Relaxed structures: Fm-3m LaTe(100) on P63mc CdS(10-10)

4 cells of LaTe(100) on 3 of CdS(10-10), with [001] along [0001]; the film is strained by +4.5% and −3.8% in the plane and +0.3% along its normal. The learned potential PET-MAD placed the film on the substrate, for up to three pairs of terminations. DFT then relaxed up to 6 Å on each side of the interface, with the rest of the substrate held and the rest of the film rigid, and the same atoms of each slab alone.

The interface (36 Cd, 16 La, 36 S and 16 Te atoms), relaxed in r2SCAN+rVV10:
104
Lattice="0 6.7608 0 -12.4477 0 0 0 0 46.08" pbc="T T F"
S -10.373 4.019 6.996
S -6.224 4.019 6.996
S -2.075 4.019 6.996
Cd -10.37 6.305 7.748
Cd -6.221 6.305 7.748
Cd -2.071 6.305 7.748
Cd -8.298 3.365 8.236
Cd -4.149 3.365 8.236
Cd 0 3.365 8.236
S -12.446 0.775 8.385
S -8.297 0.775 8.385
S -4.147 0.775 8.385
S -8.298 4.176 10.701
S -4.149 4.176 10.701
S 0 4.176 10.701
Cd -8.298 6.713 10.804
Cd -4.149 6.713 10.804
Cd 0 6.713 10.804
S -10.373 0.842 11.928
S -6.224 0.842 11.928
S -2.075 0.842 11.928
Cd -10.373 3.383 11.928
Cd -6.224 3.383 11.928
Cd -2.075 3.383 11.928
Cd -10.373 0.003 14.324
Cd -6.224 0.003 14.324
Cd -2.075 0.003 14.324
S -10.373 4.223 14.324
S -6.224 4.223 14.324
S -2.075 4.223 14.324
S -8.299 0.842 15.521
S -4.149 0.842 15.521
S 0 0.842 15.521
Cd -8.299 3.383 15.521
Cd -4.149 3.383 15.521
Cd 0 3.383 15.521
Cd -8.299 0.003 17.917
Cd -4.149 0.003 17.917
Cd 0 0.003 17.917
S -8.299 4.223 17.917
S -4.149 4.223 17.917
S 0 4.223 17.917
S -10.373 0.842 19.115
S -6.224 0.842 19.115
S -2.075 0.842 19.115
Cd -10.373 3.383 19.115
Cd -6.224 3.383 19.115
Cd -2.075 3.383 19.115
Cd -10.373 0.003 21.51
Cd -6.224 0.003 21.51
Cd -2.075 0.003 21.51
S -10.373 4.223 21.51
S -6.224 4.223 21.51
S -2.075 4.223 21.51
Cd -8.299 3.161 22.397
S -8.299 0.673 22.717
S -12.442 0.877 22.754
S -4.155 0.881 22.751
Cd -12.433 3.444 22.774
Cd -4.164 3.449 22.777
S -8.301 3.82 24.747
Cd -8.3 6.287 24.983
Cd -12.387 0.106 25.156
Cd -4.202 0.112 25.152
S -12.359 4.277 25.227
S -4.231 4.281 25.236
Cd -2.069 3.493 26.159
S -2.072 0.956 26.377
Cd -10.142 3.226 26.409
Cd -6.457 3.22 26.4
S -10.199 0.28 26.501
S -6.393 0.282 26.492
La -5.283 5.219 28.544
La -8.292 1.679 28.559
La -11.293 5.222 28.574
Te -2.066 4.861 29.074
La -2.067 1.471 29.226
Te -8.284 5.075 29.339
Te -11.444 1.805 29.364
Te -5.139 1.802 29.358
Te -8.289 1.686 32.282
Te -11.409 5.093 32.275
Te -5.171 5.095 32.278
La -2.067 4.937 32.441
Te -2.065 1.581 32.471
La -11.395 1.726 32.502
La -5.183 1.736 32.5
La -8.289 5.052 32.489
Te -11.402 1.688 35.605
Te -5.178 1.688 35.605
Te -8.29 5.069 35.605
Te -2.067 5.069 35.605
La -8.291 1.689 35.765
La -2.067 1.689 35.765
La -11.403 5.07 35.765
La -5.179 5.07 35.765
La -11.407 1.686 38.676
La -5.183 1.686 38.676
La -8.295 5.066 38.676
La -2.071 5.066 38.676
Te -8.294 1.687 39.115
Te -2.07 1.687 39.115
Te -11.406 5.067 39.115
Te -5.182 5.067 39.115

The strained slab of Fm-3m LaTe(100) alone (16 La and 16 Te atoms), relaxed in r2SCAN+rVV10:
32
Lattice="0 6.7608 0 -12.4477 0 0 0 0 24" pbc="T T F"
Te -11.412 1.7 6.93
Te -5.188 1.701 6.93
Te -8.3 4.966 6.93
Te -2.075 4.961 6.931
La -8.3 1.542 7.379
La -2.077 1.535 7.383
La -11.411 5.125 7.38
La -5.187 5.127 7.381
La -11.41 1.479 10.252
La -5.182 1.466 10.251
La -8.297 5.179 10.252
La -2.075 5.205 10.252
Te -8.295 1.777 10.483
Te -2.073 1.803 10.485
Te -11.411 4.881 10.484
Te -5.184 4.868 10.485
Te -11.407 1.645 13.526
Te -5.183 1.645 13.526
Te -8.295 5.025 13.526
Te -2.071 5.025 13.526
La -8.296 1.645 13.686
La -2.072 1.645 13.686
La -11.407 5.026 13.686
La -5.184 5.026 13.686
La -11.411 1.642 16.597
La -5.187 1.642 16.597
La -8.299 5.022 16.597
La -2.075 5.022 16.597
Te -8.298 1.643 17.035
Te -2.074 1.643 17.035
Te -11.41 5.023 17.035
Te -5.186 5.023 17.035
